Relaxed structures: Ibam Na3AgO2(112) on Fd-3m Ge(110)

1 cell of Na3AgO2(112) on 3 of Ge(110), with [11-1] along [1-1-2]; the film is strained by +3.7% and −3.6% in the plane and +0.2% along its normal. The learned potential PET-MAD placed the film on the substrate, for up to three pairs of terminations. DFT then relaxed up to 6 Å on each side of the interface, with the rest of the substrate held and the rest of the film rigid, and the same atoms of each slab alone.

The interface (18 Ag, 66 Ge, 6 H, 54 Na and 36 O atoms), relaxed in r2SCAN+rVV10:
180
Lattice="4.0008 5.658 0 -8.0016 5.658 0 0 0 60.48" pbc="T T F"
H 0.011 1.942 7.444
H -6 5.136 7.44
H -1.999 5.136 7.44
H 2.002 5.136 7.44
H -3.99 7.6 7.444
H 0.011 7.6 7.444
Ge -3.997 2.852 8.686
Ge 0.004 2.852 8.686
Ge -1.997 4.229 8.685
Ge 2.004 4.229 8.685
Ge -3.997 8.509 8.686
Ge -1.997 9.887 8.685
Ge 0.004 1.418 10.657
Ge -5.998 5.659 10.657
Ge -1.997 5.659 10.657
Ge 2.004 5.659 10.657
Ge -3.997 7.076 10.657
Ge 0.004 7.076 10.657
Ge -3.999 2.829 12.659
Ge 0.002 2.829 12.659
Ge -5.999 4.246 12.659
Ge -1.998 4.246 12.659
Ge 2.003 4.246 12.659
Ge -3.999 8.487 12.659
Ge 0 1.415 14.66
Ge -6.001 5.658 14.66
Ge -2 5.658 14.66
Ge 2 5.658 14.66
Ge -4.001 7.072 14.66
Ge 0 7.072 14.66
Ge -4.001 2.829 16.66
Ge 0 2.829 16.66
Ge -6.001 4.244 16.66
Ge -2 4.244 16.66
Ge 2 4.244 16.66
Ge -4.001 8.487 16.66
Ge 0 1.415 18.661
Ge -6.001 5.658 18.661
Ge -2 5.658 18.661
Ge 2 5.658 18.661
Ge -4.001 7.072 18.661
Ge 0 7.072 18.661
Ge -4.001 2.829 20.661
Ge 0 2.829 20.661
Ge -6.001 4.244 20.661
Ge -2 4.244 20.661
Ge 2 4.244 20.661
Ge -4.001 8.487 20.661
Ge 0 1.415 22.662
Ge -6.001 5.658 22.662
Ge -2 5.658 22.662
Ge 2 5.658 22.662
Ge -4.001 7.072 22.662
Ge 0 7.072 22.662
Ge -5.965 4.227 24.647
Ge -1.975 4.249 24.638
Ge -3.958 2.819 24.681
Ge -0.01 2.799 24.674
Ge 1.983 4.231 24.659
Ge -3.992 8.502 24.672
Ge -1.947 5.636 26.642
Ge -5.973 5.769 26.599
Ge -0.067 1.346 26.65
Ge 1.995 5.498 26.745
Ge -3.898 7.108 26.67
Ge 0.053 7.052 26.679
Ge -2.07 9.715 28.267
Ge 0.055 2.814 28.602
Ge -3.899 2.997 28.645
Ge -1.808 4.41 28.73
Ge 2.087 4.142 28.825
Ge -3.955 8.365 28.852
Na 1.852 6.63 29.798
Na -3.971 5.757 29.939
O -0.23 1.945 30.201
O 0.043 7.863 30.266
Ag -1.151 5.938 30.753
Ag -6.678 6.442 30.964
Na -1.627 9.08 31.376
Na 0.479 3.732 31.517
O -5.027 5.638 31.834
Na -2.464 2.954 31.866
Na -4.477 8.193 31.965
O -1.368 4.734 32.559
O 2.095 3.845 33.068
Na -3.123 6.051 33.144
Na 2.939 5.988 33.163
O -2.604 8.34 33.396
Ag -0.642 7.792 33.769
Ag 1.316 2.11 33.903
Na -5.675 4.933 33.892
Na 0.357 5.063 33.949
O 1.324 7.289 34.1
Na -2.18 3.914 34.516
Na -4.21 9.534 34.569
O -7.434 6.072 34.862
O -3.785 5.342 35.365
Na -0.978 1.92 35.716
Na -2.911 7.527 35.681
O -0.46 4.218 36.014
Ag -4.513 3.65 36.381
Ag 1.488 3.653 36.381
Na -5.524 6.49 36.379
Na 0.498 6.471 36.383
O -4.566 8.745 36.748
Na -2.102 5.412 37.034
Na -4.077 11.048 37.01
O -1.267 7.62 37.393
O -1.649 1.193 37.869
Na -0.817 3.407 38.228
Na -2.838 9.081 38.256
O -6.352 5.731 38.516
Ag -4.404 5.166 38.882
Ag 1.597 5.163 38.883
Na -5.394 7.984 38.884
Na 0.586 8.003 38.88
O -2.456 4.6 39.25
Na 0.007 1.268 39.535
Na -1.967 6.903 39.512
O 0.842 3.475 39.895
O -3.54 8.364 40.37
Na -6.71 4.92 40.73
Na -0.729 4.937 40.758
O -0.242 7.245 41.018
Na -3.285 3.839 41.386
Na 2.696 3.858 41.382
Ag -4.295 6.677 41.385
Ag 1.706 6.679 41.384
O -0.347 0.456 41.751
Na 0.142 2.758 42.013
Na -1.884 8.439 42.037
O -5.051 4.988 42.397
O -1.431 4.219 42.872
Na -0.6 6.433 43.231
Na -6.621 6.45 43.259
O 1.867 3.1 43.519
Ag -2.186 2.532 43.886
Na -3.197 5.372 43.884
Na 2.825 5.352 43.888
Ag -4.186 8.192 43.886
O -2.239 7.627 44.253
Na -5.75 4.271 44.515
Na 0.225 4.294 44.539
O 1.06 6.502 44.898
O -7.323 5.732 45.374
Na 1.51 2.289 45.733
Na -0.511 7.963 45.761
O -4.025 4.613 46.021
Na -1.087 1.227 46.385
Ag -2.077 4.048 46.387
Na -3.067 6.865 46.389
Ag -4.078 9.703 46.388
O -0.129 3.482 46.755
Na -5.667 5.807 47.04
Na 0.36 5.785 47.016
O -4.832 8.007 47.393
O -1.187 7.295 47.863
Na -4.363 3.801 48.216
Na 1.591 3.782 48.24
O 2.101 6.102 48.494
Na -0.957 2.676 48.849
Ag -1.91 5.598 48.832
Na -2.958 8.383 48.878
Ag -3.948 11.197 48.887
O -5.997 4.977 49.335
Na -5.517 7.272 49.534
Na 0.452 7.409 49.676
O -2.657 3.898 49.767
O 0.853 3.001 50.445
Na 1.632 5.185 50.585
Na -4.128 5.29 50.745
O -3.806 7.657 50.981
Na -0.963 4.201 51.294
Ag 0.04 1.334 51.398
Ag -1.902 7.037 51.448
Na -3.018 9.825 51.357
O -0.045 6.26 51.638
Na -5.441 8.722 52.11
O 3.222 5.289 52.204
Na 1.538 6.418 53.098

The strained slab of Ibam Na3AgO2(112) alone (18 Ag, 54 Na and 36 O atoms), relaxed in r2SCAN+rVV10:
108
Lattice="4.0008 5.658 0 -8.0016 5.658 0 0 0 38.4" pbc="T T F"
Na 1.888 6.953 7.471
O 0.206 8.097 8.353
Na -3.128 4.675 8.462
O -0.513 1.47 8.897
Ag -6.655 6.361 9.098
Ag -0.616 6.397 9.153
Na -1.548 9.226 9.226
Na 0.393 3.528 9.274
O -4.762 5.739 9.568
Na -4.435 8.104 9.832
Na -2.194 2.547 9.979
O -1.424 4.738 10.105
O 2.088 3.838 10.786
Na 2.99 5.975 10.865
Na -3.042 6.132 11.031
O -2.565 8.426 11.225
Ag 1.341 2.139 11.742
Na -5.611 5.018 11.694
Na 0.398 5.067 11.723
Ag -0.614 7.865 11.683
O 1.336 7.29 12.064
Na -2.154 3.955 12.339
Na -4.213 9.601 12.358
O -7.386 6.096 12.71
O -3.734 5.391 13.174
Na -2.899 7.603 13.527
Na -0.937 1.931 13.553
O -0.435 4.265 13.831
Ag -4.488 3.697 14.197
Ag 1.513 3.699 14.197
Na -5.499 6.536 14.195
Na 0.523 6.517 14.199
O -4.541 8.792 14.564
Na -2.077 5.459 14.85
Na -4.051 11.094 14.826
O -1.242 7.666 15.21
O -1.624 1.239 15.685
Na -0.792 3.454 16.044
Na -2.813 9.128 16.072
O -6.327 5.778 16.332
Ag -4.379 5.213 16.699
Ag 1.622 5.21 16.699
Na -5.369 8.03 16.701
Na 0.612 8.05 16.697
O -2.431 4.647 17.066
Na -1.942 6.949 17.328
Na 0.033 1.314 17.352
O 0.867 3.522 17.711
O -3.515 8.411 18.187
Na -6.685 4.967 18.546
Na -0.704 4.983 18.574
O -0.217 7.291 18.834
Na -3.26 3.886 19.202
Na 2.721 3.905 19.198
Ag -4.27 6.723 19.201
Ag 1.731 6.726 19.2
O -0.322 0.502 19.568
Na 0.167 2.805 19.829
Na -1.859 8.486 19.853
O -5.025 5.035 20.213
O -1.406 4.266 20.688
Na -0.574 6.48 21.047
Na -6.596 6.496 21.076
O 1.893 3.146 21.336
Ag -2.161 2.579 21.702
Na -3.171 5.418 21.7
Na 2.851 5.399 21.704
Ag -4.161 8.239 21.702
O -2.213 7.673 22.069
Na -5.725 4.318 22.331
Na 0.251 4.341 22.355
O 1.085 6.548 22.715
O -7.298 5.779 23.19
Na 1.535 2.335 23.549
Na -0.486 8.01 23.577
O -4 4.66 23.837
Na -1.062 1.273 24.202
Ag -2.052 4.094 24.204
Na -3.042 6.912 24.206
Ag -4.052 9.75 24.204
O -0.104 3.529 24.571
Na 0.385 5.831 24.833
Na -5.642 5.854 24.856
O -4.807 8.054 25.209
O -1.161 7.341 25.68
Na -4.338 3.848 26.033
Na 1.616 3.829 26.057
O 2.126 6.149 26.31
Ag -1.885 5.644 26.648
Na -0.932 2.723 26.665
Na -2.933 8.429 26.694
Ag -3.922 11.243 26.704
O -5.972 5.023 27.151
Na -5.492 7.319 27.35
Na 0.478 7.455 27.493
O -2.632 3.945 27.584
O 0.878 3.048 28.261
Na 1.657 5.232 28.401
Na -4.103 5.337 28.561
O -3.781 7.704 28.797
Na -0.938 4.248 29.111
Ag 0.065 1.381 29.214
Na -2.993 9.872 29.173
Ag -1.877 7.083 29.264
O -0.019 6.307 29.454
Na -5.416 8.769 29.926
O 3.247 5.335 30.02
Na 1.563 6.465 30.914
